Relaxed point defects in HgCa2O4 (C2/m)

Each is one defect in a periodic cell, named by the atoms that it adds and removes. Nearby atoms may have rearranged, and its site needn't be the most stable one. Unless it was free, the lattice is the bulk crystal's, which may come from another functional.

One interstitial Hg atom (Ca16Hg9O32, charge +1, atomic moments summing to 0.8 μB), relaxed in r2SCAN:
57
Lattice="-6.1947 -7.5072 0.003 6.1947 -7.5072 -0.003 4.3705 0 9.3066" pbc="T T T"
Hg 0.028 -11.282 0.018
Hg 3.06 -9.4 0.022
Hg 0.014 -7.508 0.04
Hg 3.058 -5.618 0.023
Hg 0.026 -3.734 0.018
Hg -4.28 -7.506 0.98
O 5.798 -7.505 1.888
O -0.278 -11.263 1.98
O -3.288 -9.472 1.984
O 2.804 -9.381 1.989
O -0.255 -7.507 2.005
O 2.802 -5.632 1.99
O -3.282 -5.54 1.983
O -0.279 -3.749 1.981
Ca 0.668 -13.07 3.121
Ca 3.817 -11.205 3.105
Ca 0.711 -9.383 3.087
Ca 3.741 -7.506 3.1
Ca 0.709 -5.628 3.086
Ca 3.818 -3.806 3.103
Ca 0.667 -1.939 3.12
Ca -2.241 -7.505 3.21
O 7.899 -7.503 3.962
O 1.685 -11.246 4.115
O 4.789 -9.34 4.139
O 4.79 -5.668 4.138
O 1.687 -3.761 4.114
O -1.384 -9.43 4.15
O 1.661 -7.502 4.164
O -1.385 -5.579 4.152
O -3.57 -7.515 5.148
O 2.685 -11.242 5.21
O 5.804 -9.372 5.224
O 5.804 -5.652 5.225
O 2.685 -3.785 5.209
O -0.4 -9.369 5.263
O 2.657 -7.514 5.271
O -0.401 -5.656 5.263
Ca 3.644 -13.101 6.241
Ca 3.644 -1.922 6.241
Ca 0.575 -11.267 6.266
Ca 3.697 -9.382 6.285
Ca 6.77 -7.51 6.287
Ca 3.697 -5.641 6.286
Ca 0.574 -3.754 6.265
Ca 0.566 -7.511 6.352
O 1.611 -9.463 7.344
O -1.733 -7.511 7.255
O 1.609 -5.557 7.342
O 4.668 -11.272 7.362
O 7.74 -9.388 7.366
O 4.667 -7.511 7.387
O 7.74 -5.634 7.367
O 4.668 -3.748 7.363
Hg 10.009 -7.509 9.14
Hg 1.493 -9.706 9.304
Hg 1.496 -5.315 9.302

One interstitial Hg atom (Ca16Hg9O32, charge -1, atomic moments summing to 0.8 μB), relaxed in r2SCAN:
57
Lattice="-6.1947 -7.5072 0.003 6.1947 -7.5072 -0.003 4.3705 0 9.3066" pbc="T T T"
Hg 3.094 -9.341 0.015
Hg -0.065 -7.484 0.021
Hg 6.034 -7.42 0
Hg 2.934 -5.921 0.001
Hg -3.065 -5.473 0.023
Hg 0.001 -3.692 0.021
Hg 0.375 -11.276 0.086
Hg -3.571 -8.333 0.066
O -0.07 -11.224 2.047
O 2.811 -9.339 1.985
O -0.317 -7.482 1.99
O 5.838 -7.436 1.985
O 2.708 -5.735 1.987
O -3.362 -5.524 2.007
O -0.306 -3.715 1.983
O -3.444 -9.308 2.053
Ca 3.771 -3.707 2.941
Ca 0.704 -13.096 3.096
Ca 3.779 -11.207 3.094
Ca 0.695 -9.327 3.104
Ca -2.444 -7.48 3.073
Ca 3.76 -7.464 3.1
Ca 0.649 -5.615 3.077
Ca 0.68 -1.825 3.058
O -1.447 -9.364 4.086
O 4.739 -9.338 4.126
O 7.829 -7.442 4.128
O -1.459 -5.592 4.131
O 4.754 -5.546 4.085
O 1.669 -3.739 4.066
O 1.701 -11.2 4.178
O 1.657 -7.477 4.168
O 5.747 -9.358 5.216
O -0.455 -9.33 5.204
O -3.541 -7.481 5.216
O 2.685 -7.415 5.241
O -0.45 -5.588 5.225
O 5.744 -5.573 5.201
O 2.673 -3.7 5.162
O 2.686 -11.231 5.294
Ca 6.72 -7.494 6.243
Ca 0.578 -3.706 6.231
Ca 3.642 -1.841 6.236
Ca 3.631 -13.096 6.294
Ca 0.532 -11.192 6.268
Ca 3.62 -9.328 6.302
Ca 0.545 -7.437 6.293
Ca 3.658 -5.553 6.255
O 1.473 -9.269 7.28
O 7.733 -9.349 7.349
O -1.669 -7.456 7.338
O 7.648 -5.711 7.324
O 1.575 -5.497 7.347
O 4.745 -11.236 7.38
O 4.61 -7.456 7.363
O 4.621 -3.692 7.359
Hg 2.014 -10.802 9.082

One interstitial Hg atom (Ca16Hg9O32, charge -3, atomic moments summing to 0.8 μB), loosely relaxed in r2SCAN:
57
Lattice="-6.1947 -7.5072 0.003 6.1947 -7.5072 -0.003 4.3705 0 9.3066" pbc="T T T"
Hg 3.051 -9.373 0.01
Hg -0.09 -7.495 0.006
Hg 2.999 -5.759 0.003
Hg -3.074 -5.438 0.038
Hg 0.005 -3.694 0.015
Hg 0.556 -11.547 0.095
Hg -3.678 -8.236 0.205
O 2.8 -9.34 1.988
O -0.316 -7.482 1.982
O 5.818 -7.455 1.983
O 2.724 -5.714 1.988
O -0.289 -3.731 1.976
O -0.212 -11.199 2.138
O -3.303 -5.555 2.084
O -3.415 -9.353 2.209
Ca 0.675 -13.069 3.049
Ca 3.775 -3.698 2.956
Ca 3.782 -11.224 3.073
Ca 0.65 -9.349 3.093
Ca -2.453 -7.49 3.094
Ca 3.761 -7.478 3.085
Ca 0.662 -5.64 3.09
Ca 0.716 -1.838 3.07
O 1.663 -11.2 4.123
O 4.758 -9.354 4.109
O 7.795 -7.402 4.131
O -1.417 -5.604 4.148
O 4.733 -5.586 4.109
O 1.62 -3.796 4.115
O -1.461 -9.329 4.15
O 1.658 -7.505 4.15
O 2.705 -11.282 5.186
O -0.434 -9.326 5.241
O 5.785 -9.317 5.184
O -3.57 -7.468 5.216
O 2.687 -7.396 5.217
O -0.407 -5.667 5.246
O 5.741 -5.566 5.208
O 2.657 -3.671 5.173
Ca 3.623 -9.348 6.235
Ca 3.629 -1.833 6.243
Ca 3.647 -13.078 6.282
Ca 0.576 -11.191 6.251
Ca 6.717 -7.465 6.255
Ca 3.644 -5.54 6.251
Ca 0.527 -3.724 6.261
Ca 0.583 -7.49 6.399
O 1.555 -9.368 7.136
O 4.62 -11.183 7.222
O 7.703 -9.336 7.345
O -1.744 -7.459 7.304
O 7.656 -5.662 7.317
O 1.608 -5.49 7.322
O 4.604 -7.447 7.352
O 4.63 -3.686 7.355
Hg 2.205 -10.613 9.038
Hg 10.328 -7.374 9.282

One interstitial O atom (Ca16Hg8O33, charge -2), loosely relaxed in r2SCAN:
57
Lattice="-6.1947 -7.5072 0.003 6.1947 -7.5072 -0.003 4.3705 0 9.3066" pbc="T T T"
Hg -0.004 -11.27 0.004
Hg -0.046 -7.507 0.001
Hg -0.001 -3.752 0.004
Hg -3.019 -9.567 0.082
Hg -3.024 -5.449 0.086
O -0.265 -11.235 1.977
O 2.823 -9.368 1.964
O -0.283 -7.508 1.969
O 5.889 -7.508 1.996
O 2.822 -5.645 1.962
O -0.266 -3.776 1.977
O -3.333 -9.469 2.078
O -3.333 -5.542 2.081
Ca 0.707 -13.13 3.01
Ca -2.436 -7.505 3.004
Ca 0.709 -1.881 3.013
Ca 3.804 -11.248 3.064
Ca 0.707 -9.346 3.113
Ca 3.814 -7.505 3.056
Ca 0.703 -5.665 3.111
Ca 3.803 -3.762 3.063
O 1.658 -11.234 4.101
O 4.781 -9.373 4.11
O 1.75 -7.501 4.075
O 7.829 -7.503 4.054
O 4.78 -5.635 4.11
O 1.656 -3.776 4.1
O -1.377 -9.356 4.159
O -1.378 -5.651 4.162
O 2.684 -11.291 5.176
O 5.787 -9.387 5.206
O -3.556 -7.511 5.16
O 5.787 -5.635 5.205
O 2.684 -3.733 5.175
O -0.372 -9.328 5.273
O 2.577 -7.511 5.307
O -0.371 -5.692 5.274
Ca 3.655 -13.144 6.244
Ca 3.653 -9.395 6.247
Ca 6.762 -7.51 6.248
Ca 3.652 -5.623 6.246
Ca 3.654 -1.877 6.24
Ca 0.58 -11.255 6.265
Ca 0.581 -3.762 6.266
Ca 0.539 -7.507 6.717
O 4.65 -11.266 7.343
O 7.713 -9.376 7.329
O -1.819 -7.511 7.276
O 4.63 -7.508 7.347
O 7.711 -5.641 7.326
O 4.652 -3.751 7.342
O 1.667 -9.587 7.387
O 1.67 -5.425 7.393
O 0.427 -7.506 9.034
Hg 7.474 -9.384 9.298
Hg 10.488 -7.505 9.293
Hg 7.476 -5.628 9.298

One interstitial O atom (Ca16Hg8O33, charge -4), loosely relaxed in r2SCAN:
57
Lattice="-6.1947 -7.5072 0.003 6.1947 -7.5072 -0.003 4.3705 0 9.3066" pbc="T T T"
Hg 0.018 -11.295 0.027
Hg 3.07 -9.383 0.01
Hg 0.132 -7.511 0.043
Hg 3.026 -5.608 -0.001
Hg 0.023 -3.737 0.03
O -2.163 -7.511 0.318
O -0.273 -11.25 1.996
O -3.473 -9.567 1.952
O 2.83 -9.432 2.02
O 2.804 -5.569 2.019
O -3.472 -5.45 1.955
O -0.278 -3.776 1.995
O 0.041 -7.512 2.067
O 6.049 -7.525 2.208
Ca -2.355 -7.51 2.63
Ca 3.89 -7.505 2.994
Ca 0.705 -13.174 3.062
Ca 3.789 -11.289 3.072
Ca 0.751 -9.394 3.096
Ca 0.743 -5.628 3.103
Ca 3.784 -3.729 3.066
Ca 0.71 -1.855 3.071
O -1.436 -9.314 4.042
O 4.739 -9.435 4.138
O 8.01 -7.506 4.094
O -1.44 -5.705 4.054
O 4.733 -5.581 4.127
O 1.708 -11.272 4.175
O 1.77 -7.507 4.165
O 1.706 -3.752 4.183
O -0.424 -9.404 5.143
O 5.772 -9.376 5.21
O -0.429 -5.613 5.156
O 5.765 -5.648 5.2
O 2.741 -11.317 5.252
O -3.485 -7.516 5.292
O 2.77 -7.512 5.269
O 2.743 -3.704 5.256
Ca 6.791 -7.51 6.243
Ca 3.722 -13.234 6.313
Ca 0.569 -11.271 6.252
Ca 3.671 -9.39 6.308
Ca 0.602 -7.51 6.325
Ca 3.67 -5.633 6.306
Ca 0.577 -3.739 6.265
Ca 3.732 -1.792 6.305
O 1.527 -9.475 7.25
O 7.69 -9.416 7.307
O -1.403 -7.524 7.318
O 4.706 -7.51 7.333
O 7.647 -5.59 7.285
O 1.527 -5.545 7.254
O 4.648 -11.271 7.359
O 4.645 -3.751 7.36
Hg 1.173 -9.524 9.247
Hg 9.673 -7.406 9.244
Hg 1.166 -5.501 9.25

One interstitial O atom (Ca16Hg8O33, charge -1, atomic moments summing to 0.9 μB), loosely relaxed in r2SCAN:
57
Lattice="-6.1947 -7.5072 0.003 6.1947 -7.5072 -0.003 4.3705 0 9.3066" pbc="T T T"
Hg -0.001 -11.258 0.01
Hg 3.09 -9.377 0.003
Hg -0.038 -7.509 0.008
Hg 3.088 -5.637 0
Hg -0.003 -3.757 0.008
Hg -3.016 -9.612 0.076
Hg -3.03 -5.41 0.067
O -0.281 -11.243 1.98
O -3.347 -9.481 2.046
O 2.812 -9.374 1.972
O -0.29 -7.505 1.976
O 5.891 -7.508 1.973
O 2.814 -5.639 1.97
O -3.358 -5.53 2.038
O -0.28 -3.77 1.976
Ca 0.695 -13.137 3.031
Ca -2.43 -7.504 3.012
Ca 0.699 -1.876 3.031
Ca 3.801 -11.243 3.081
Ca 0.698 -9.351 3.103
Ca 3.795 -7.506 3.061
Ca 0.697 -5.66 3.102
Ca 3.8 -3.768 3.086
O 1.666 -11.248 4.106
O 4.772 -9.364 4.111
O 1.728 -7.501 4.112
O 7.843 -7.503 4.059
O 4.768 -5.645 4.113
O 1.659 -3.769 4.107
O -1.387 -9.362 4.155
O -1.392 -5.641 4.151
O 2.673 -11.271 5.195
O 5.777 -9.38 5.205
O -3.546 -7.511 5.168
O 5.775 -5.64 5.206
O 2.678 -3.738 5.192
O -0.383 -9.339 5.265
O 2.604 -7.515 5.312
O -0.389 -5.682 5.262
Ca 3.652 -13.147 6.247
Ca 6.76 -7.509 6.246
Ca 3.653 -1.868 6.247
Ca 0.562 -11.275 6.256
Ca 3.663 -9.395 6.266
Ca 3.657 -5.621 6.264
Ca 0.565 -3.742 6.253
Ca 0.559 -7.508 6.582
O 4.65 -11.271 7.349
O 7.718 -9.369 7.338
O -1.738 -7.507 7.308
O 7.718 -5.648 7.335
O 4.647 -3.744 7.349
O 1.634 -9.598 7.398
O 4.632 -7.506 7.352
O 1.628 -5.422 7.392
O 0.654 -7.517 8.986
Hg 10.501 -7.505 9.294

Ca in place of one Hg atom (Ca17Hg7O32, charge -2, atomic moments summing to 1.5 μB), loosely relaxed in r2SCAN:
56
Lattice="-6.1947 -7.5072 0.003 6.1947 -7.5072 -0.003 4.3705 0 9.3066" pbc="T T T"
Hg 0.043 -11.29 0.041
Hg 3.091 -9.356 0.008
Hg 3.086 -5.65 0.008
Hg 0.039 -3.734 0.041
Ca -4.986 -7.509 0.379
O -3.707 -9.08 1.724
O -3.707 -5.933 1.723
O -0.309 -7.51 1.949
O -0.273 -11.246 2.02
O 2.791 -9.386 1.982
O 5.9 -7.509 1.96
O 2.794 -5.623 1.985
O -0.273 -3.768 2.018
Ca 3.743 -11.314 3.022
Ca -2.491 -7.507 2.989
Ca 3.836 -7.507 3.004
Ca 3.744 -3.694 3.026
Ca 0.603 -13.17 3.072
Ca 0.686 -9.375 3.07
Ca 0.683 -5.641 3.064
Ca 0.606 -1.843 3.075
O -1.469 -9.334 4.031
O -1.47 -5.674 4.03
O 1.685 -11.293 4.108
O 4.695 -9.453 4.105
O 1.673 -7.503 4.096
O 4.696 -5.559 4.107
O 1.682 -3.724 4.111
O 7.867 -7.505 4.176
O -0.484 -9.416 5.147
O -0.481 -5.602 5.146
O 2.703 -11.376 5.203
O 5.714 -9.388 5.193
O 2.707 -7.508 5.164
O 5.715 -5.628 5.194
O 2.704 -3.642 5.204
O -3.501 -7.498 5.267
Ca 0.577 -11.265 6.247
Ca 3.599 -9.415 6.243
Ca 3.603 -5.6 6.247
Ca 0.575 -3.747 6.249
Ca 0.527 -7.507 6.258
Ca 6.734 -7.508 6.265
Ca 3.725 -13.231 6.406
Ca 3.718 -1.776 6.4
O 1.495 -9.359 7.201
O 1.497 -5.655 7.201
O 7.71 -9.349 7.337
O 4.606 -7.509 7.323
O 7.71 -5.663 7.336
O 4.667 -11.261 7.366
O 4.667 -3.746 7.364
O -1.448 -7.509 7.551
Hg 1.601 -10.015 9.269
Hg 4.306 -7.504 9.287
Hg 1.587 -4.982 9.267

Ca in place of one Hg atom (Ca17Hg7O32, charge -4), relaxed in r2SCAN:
56
Lattice="-6.1947 -7.5072 0.003 6.1947 -7.5072 -0.003 4.3705 0 9.3066" pbc="T T T"
Hg 2.649 -10.291 0.043
Hg 0.07 -7.497 0.017
Hg 2.646 -4.748 0.022
O 5.819 -7.505 1.747
O -0.331 -11.278 1.946
O -0.334 -3.732 1.936
O -3.33 -9.309 1.984
O -0.233 -7.502 1.982
O -3.325 -5.698 1.998
O 2.899 -9.334 2.137
O 2.9 -5.671 2.142
Ca 0.647 -13.247 2.886
Ca 0.64 -1.77 2.88
Ca 3.779 -11.239 3.049
Ca 0.795 -9.422 3.036
Ca -2.356 -7.506 3.046
Ca 3.82 -7.505 3.03
Ca 0.799 -5.582 3.043
Ca 3.775 -3.772 3.038
O 7.845 -7.519 4.03
O 1.632 -11.387 4.082
O -1.343 -9.396 4.105
O -1.33 -5.614 4.116
O 1.637 -3.608 4.078
O 4.874 -9.403 4.18
O 1.599 -7.51 4.153
O 4.881 -5.599 4.184
O -3.496 -7.492 5.094
O 2.645 -11.288 5.184
O -0.329 -9.468 5.201
O 2.681 -7.496 5.174
O -0.317 -5.535 5.216
O 2.644 -3.738 5.179
O 5.852 -9.342 5.313
O 5.862 -5.675 5.315
Ca 3.735 -13.182 6.235
Ca 3.672 -9.36 6.208
Ca 3.676 -5.65 6.213
Ca 3.729 -1.827 6.225
Ca 0.605 -11.313 6.346
Ca 0.51 -7.504 6.291
Ca 6.904 -7.51 6.368
Ca 0.618 -3.679 6.37
O 4.523 -11.247 7.235
O 4.53 -3.757 7.223
O 1.587 -9.329 7.29
O 4.662 -7.506 7.348
O 1.593 -5.688 7.302
O -1.539 -7.509 7.352
O 8.084 -9.088 7.563
O 8.112 -5.979 7.6
Ca 9.251 -7.539 8.906
Hg 4.242 -11.307 9.242
Hg 4.255 -3.699 9.232
Hg 1.264 -9.332 9.288
Hg 1.271 -5.695 9.299

Ca in place of one Hg atom (Ca17Hg7O32, charge -1, atomic moments summing to 0.5 μB), loosely relaxed in r2SCAN:
56
Lattice="-6.1947 -7.5072 0.003 6.1947 -7.5072 -0.003 4.3705 0 9.3066" pbc="T T T"
Hg 3.142 -9.358 0.009
Ca -6.193 -7.506 0.003
Hg 0.001 -7.507 -0.001
Hg 3.146 -5.648 0.01
Hg -0.002 -3.691 0.001
O -0.296 -11.246 1.966
O -3.391 -9.369 1.964
O 2.82 -9.395 1.971
O -0.281 -7.507 1.958
O -3.389 -5.642 1.961
O 2.819 -5.617 1.97
O -0.297 -3.763 1.968
O 5.901 -7.504 2.098
Ca 0.713 -9.387 3.045
Ca 0.711 -5.623 3.044
Ca 0.659 -13.156 3.065
Ca 3.781 -11.281 3.053
Ca -2.413 -7.505 3.055
Ca 3.834 -7.506 3.079
Ca 3.781 -3.73 3.052
Ca 0.659 -1.852 3.068
O 1.685 -11.278 4.099
O -1.399 -9.367 4.085
O 4.748 -9.439 4.139
O 1.686 -7.502 4.099
O 7.865 -7.501 4.111
O -1.401 -5.641 4.087
O 4.75 -5.571 4.138
O 1.686 -3.731 4.099
O 2.684 -11.282 5.206
O -0.38 -9.443 5.167
O 5.77 -9.371 5.22
O -3.496 -7.51 5.194
O 2.684 -7.51 5.206
O -0.379 -5.573 5.167
O 5.769 -5.646 5.22
O 2.685 -3.735 5.206
Ca 3.711 -13.161 6.241
Ca 0.535 -7.507 6.225
Ca 3.709 -1.855 6.239
Ca 0.59 -11.283 6.253
Ca 3.658 -9.39 6.262
Ca 6.784 -7.509 6.252
Ca 3.657 -5.625 6.261
Ca 0.59 -3.73 6.252
O -1.531 -7.509 7.208
O 4.668 -11.249 7.338
O 1.549 -9.397 7.335
O 7.76 -9.371 7.346
O 4.65 -7.505 7.346
O 1.549 -5.617 7.336
O 7.759 -5.644 7.343
O 4.667 -3.765 7.338
Hg 4.37 -11.322 9.305
Hg 1.226 -9.364 9.298
Hg 1.226 -5.655 9.297

Ca in place of one Hg atom (Ca17Hg7O32, charge -3, atomic moments summing to 0.8 μB), loosely relaxed in r2SCAN:
56
Lattice="-6.1947 -7.5072 0.003 6.1947 -7.5072 -0.003 4.3705 0 9.3066" pbc="T T T"
Hg 2.783 -10.108 0.048
Hg 0.06 -7.498 0.017
Hg 2.667 -4.735 0.011
O 5.811 -7.505 1.755
O -0.3 -11.275 1.939
O -0.336 -3.74 1.944
O -3.341 -9.305 1.987
O -0.241 -7.514 1.981
O -3.347 -5.672 1.972
O 2.857 -9.379 2.09
O 2.902 -5.695 2.116
Ca 0.638 -13.248 2.914
Ca 0.639 -1.77 2.887
Ca -2.371 -7.509 3.049
Ca 3.816 -7.501 3.03
Ca 0.8 -5.603 3.026
Ca 3.764 -3.78 3.019
Ca 3.792 -11.272 3.075
Ca 0.751 -9.429 3.061
O 7.854 -7.513 4.043
O 1.655 -11.376 4.104
O -1.36 -9.403 4.103
O 1.624 -7.533 4.142
O -1.343 -5.633 4.108
O 1.633 -3.626 4.075
O 4.844 -9.405 4.163
O 4.86 -5.601 4.173
O -3.502 -7.516 5.121
O 2.665 -11.296 5.21
O -0.345 -9.467 5.198
O 2.682 -7.499 5.187
O -0.33 -5.559 5.202
O 2.651 -3.731 5.169
O 5.83 -9.332 5.285
O 5.848 -5.668 5.297
Ca 3.734 -13.191 6.246
Ca 3.67 -9.363 6.227
Ca 3.669 -5.638 6.214
Ca 3.737 -1.843 6.216
Ca 0.511 -7.509 6.293
Ca 6.878 -7.486 6.348
Ca 0.611 -3.694 6.278
Ca 0.604 -11.31 6.351
O 4.53 -3.753 7.238
O 4.612 -11.244 7.282
O 1.586 -9.323 7.29
O 4.664 -7.499 7.348
O 1.562 -5.642 7.316
O -1.548 -7.527 7.357
O 8.026 -9.145 7.566
O 8.115 -6.004 7.611
Ca 9.283 -7.503 8.931
Hg 4.286 -3.717 9.248
Hg 4.295 -11.287 9.261
Hg 1.255 -9.32 9.287
Hg 1.259 -5.681 9.293

Ca in place of one O atom (Ca17Hg8O31, charge +2), loosely relaxed in r2SCAN:
56
Lattice="-6.1947 -7.5072 0.003 6.1947 -7.5072 -0.003 4.3705 0 9.3066" pbc="T T T"
Hg 0.017 -14.853 0.034
Hg 0.001 -11.243 0.012
Hg -0.004 -7.556 0.015
Hg -0.007 -4.052 0.002
Hg 3.157 -5.594 0.052
Hg -3.178 -9.33 0.189
O 2.871 -9.377 1.796
O -3.452 -5.607 1.931
O -0.434 -4.013 1.914
O -0.293 -11.251 1.98
O -0.271 -7.552 1.976
O 5.9 -7.465 1.985
O 2.813 -5.619 2
O -3.527 -9.27 2.187
Ca 0.352 -2.044 2.618
Ca 3.701 -11.276 3.032
Ca 0.671 -9.402 3.045
Ca -2.34 -7.312 2.979
Ca 3.851 -3.806 3.042
Ca 3.783 -7.514 3.054
Ca 0.728 -5.712 3.09
Ca 0.772 -13.202 3.207
O 1.672 -11.196 4.13
O 4.828 -9.427 4.124
O 1.701 -7.593 4.114
O -1.362 -5.561 4.12
O 4.765 -5.65 4.11
O 1.655 -3.77 4.066
O -1.646 -9.241 4.353
O 2.197 -14.491 4.681
Ca 2.18 -1.627 4.675
O 6.012 -9.226 5.014
O 2.704 -11.194 5.203
O -0.443 -9.404 5.225
O 2.694 -7.589 5.218
O -0.385 -5.672 5.225
O 5.743 -5.577 5.219
O 2.647 -3.817 5.189
Ca 3.608 -13.187 6.142
Ca 3.648 -5.695 6.234
Ca 0.672 -11.272 6.296
Ca 3.705 -9.396 6.297
Ca 0.622 -7.502 6.289
Ca 0.51 -3.811 6.276
Ca 6.715 -7.304 6.373
Ca 4.062 -1.987 6.749
O 7.928 -9.274 7.134
O 1.574 -5.597 7.341
O 4.669 -11.245 7.352
O 4.641 -7.532 7.363
O -1.488 -7.419 7.388
O 7.826 -5.593 7.409
O 4.794 -3.985 7.394
O 1.508 -9.37 7.528
Hg 7.573 -9.336 9.139
Hg 1.228 -5.585 9.288

Hg in place of one Ca atom (Ca15Hg9O32, charge -2), loosely relaxed in r2SCAN:
56
Lattice="-6.1947 -7.5072 0.003 6.1947 -7.5072 -0.003 4.3705 0 9.3066" pbc="T T T"
Hg 0.908 -7.576 0.048
Hg 6.187 -7.51 0.008
Hg 3.173 -9.443 0.094
Hg 3.145 -5.605 0.086
O -3.553 -9.667 1.826
O -3.551 -5.359 1.823
O -0.318 -11.268 1.964
O -0.414 -7.509 1.974
O 5.912 -7.517 1.971
O -0.318 -3.757 1.961
O 2.894 -9.417 2.088
O 2.87 -5.62 2.073
Hg -2.338 -7.517 2.729
Ca 0.65 -9.363 3.016
Ca 0.639 -5.661 3.016
Ca 0.707 -13.146 3.051
Ca 3.78 -11.265 3.08
Ca 3.785 -7.515 3.083
Ca 3.775 -3.773 3.068
Ca 0.708 -1.881 3.058
O -4.177 -7.508 3.888
O 1.645 -11.259 4.104
O 1.607 -7.507 4.059
O 4.828 -5.646 4.145
O 1.643 -3.772 4.097
O -1.41 -9.503 4.175
O 4.83 -9.382 4.152
O -1.415 -5.544 4.178
O 2.644 -7.517 5.141
O 2.658 -11.257 5.198
O 5.892 -9.32 5.2
O 5.888 -5.708 5.195
O 2.659 -3.77 5.189
O -0.388 -9.398 5.25
O 8.658 -7.52 5.29
O -0.397 -5.622 5.258
Ca 3.645 -13.164 6.23
Ca 0.575 -7.512 6.232
Ca 3.653 -1.863 6.225
Ca 0.575 -11.288 6.253
Ca 3.675 -9.363 6.257
Ca 3.674 -5.662 6.253
Ca 0.578 -3.737 6.253
Ca 6.645 -7.517 6.525
O 4.448 -7.506 7.175
O 4.651 -11.266 7.341
O 1.543 -9.39 7.276
O 1.546 -5.635 7.269
O 4.651 -3.757 7.337
O 7.815 -9.459 7.403
O -1.55 -7.513 7.359
O 7.797 -5.58 7.404
Hg 1.234 -9.497 9.222
Hg 1.225 -5.53 9.215
Hg 4.345 -11.23 9.306
Hg 4.354 -3.79 9.304

Hg in place of one Ca atom (Ca15Hg9O32, charge -4), loosely relaxed in r2SCAN:
56
Lattice="-6.1947 -7.5072 0.003 6.1947 -7.5072 -0.003 4.3705 0 9.3066" pbc="T T T"
Hg 3.139 -9.308 0.029
Hg -6.144 -7.503 0.008
Hg 3.118 -5.734 0.033
O -0.121 -7.512 1.895
O -0.278 -11.261 1.994
O 2.856 -9.304 2.028
O 5.982 -7.511 1.971
O 2.846 -5.733 2.035
O -0.261 -3.752 1.987
O -3.322 -9.457 2.144
O -3.281 -5.568 2.155
Hg -2.768 -7.522 2.28
Ca 0.771 -13.1 3.093
Ca 3.824 -11.24 3.065
Ca 0.658 -9.352 3.073
Ca 3.842 -7.512 3.076
Ca 0.669 -5.68 3.079
Ca 3.813 -3.779 3.06
Ca 0.765 -1.917 3.109
O 1.674 -11.18 4.101
O -1.391 -9.409 4.132
O 4.833 -9.383 4.134
O 1.701 -7.53 4.115
O -1.372 -5.59 4.148
O 4.843 -5.63 4.129
O 1.672 -3.839 4.112
O 7.719 -7.51 4.17
O 2.684 -11.306 5.184
O 5.817 -9.474 5.248
O -0.371 -9.382 5.236
O -3.599 -7.499 5.196
O 2.764 -7.482 5.152
O 5.827 -5.548 5.246
O 2.69 -3.711 5.19
O -0.357 -5.638 5.253
Ca 3.673 -13.197 6.18
Ca 3.676 -1.81 6.172
Ca 0.622 -11.187 6.336
Ca 3.63 -9.393 6.252
Ca 0.664 -7.502 6.34
Ca 6.756 -7.512 6.261
Ca 3.647 -5.601 6.263
Ca 0.623 -3.828 6.347
O 4.53 -11.283 7.278
O 1.63 -9.297 7.256
O 7.781 -9.311 7.337
O 4.652 -7.505 7.272
O 1.656 -5.711 7.285
O 7.772 -5.726 7.341
O 4.57 -3.709 7.295
O -1.544 -7.503 7.351
Hg 1.065 -10.375 9.234
Hg 4.395 -7.51 9.236
Hg 0.892 -4.711 9.242
Hg 4.288 -11.268 9.285
Hg 4.35 -3.74 9.294

Hg in place of one Ca atom (Ca15Hg9O32, charge -1, atomic moments summing to 0.7 μB), relaxed in r2SCAN:
56
Lattice="-6.1947 -7.5072 0.003 6.1947 -7.5072 -0.003 4.3705 0 9.3066" pbc="T T T"
Hg -0.009 -11.245 0.002
Hg 0.517 -7.57 0.019
Hg -0.008 -3.778 0.001
Hg 0.004 -0.008 0.013
Hg 3.101 -9.398 0.065
Hg 3.096 -5.636 0.06
O -3.504 -9.617 1.843
O -3.501 -5.416 1.842
O -0.303 -11.272 1.969
O 2.838 -9.391 2.046
O -0.303 -7.508 2.02
O 5.914 -7.514 1.976
O 2.83 -5.64 2.037
O -0.302 -3.756 1.967
Hg -2.317 -7.513 2.721
Ca 0.719 -13.149 3.054
Ca 3.79 -11.262 3.07
Ca 0.667 -9.388 3.071
Ca 3.794 -7.514 3.084
Ca 0.664 -5.635 3.072
Ca 3.788 -3.766 3.069
Ca 0.719 -1.875 3.056
O -4.183 -7.508 3.918
O 1.67 -11.271 4.111
O 4.819 -9.392 4.129
O 1.651 -7.508 4.091
O 4.818 -5.633 4.127
O 1.669 -3.753 4.11
O -1.43 -9.443 4.156
O -1.428 -5.584 4.156
O 2.675 -11.274 5.21
O -0.402 -9.413 5.235
O 5.862 -9.322 5.193
O 2.679 -7.519 5.174
O 5.861 -5.713 5.19
O -0.406 -5.616 5.239
O 2.675 -3.761 5.208
O -3.685 -7.521 5.306
Ca 3.659 -13.17 6.235
Ca 3.677 -9.386 6.241
Ca 0.575 -7.514 6.228
Ca 3.676 -5.644 6.241
Ca 3.661 -1.863 6.235
Ca 0.574 -11.292 6.25
Ca 0.575 -3.739 6.253
Ca 6.695 -7.516 6.443
O 4.526 -7.51 7.224
O 4.651 -11.264 7.341
O 1.556 -9.396 7.269
O 1.557 -5.634 7.268
O 4.654 -3.766 7.341
O 7.775 -9.42 7.399
O -1.539 -7.514 7.363
O 7.769 -5.613 7.398
Hg 1.24 -9.485 9.216
Hg 1.238 -5.542 9.213
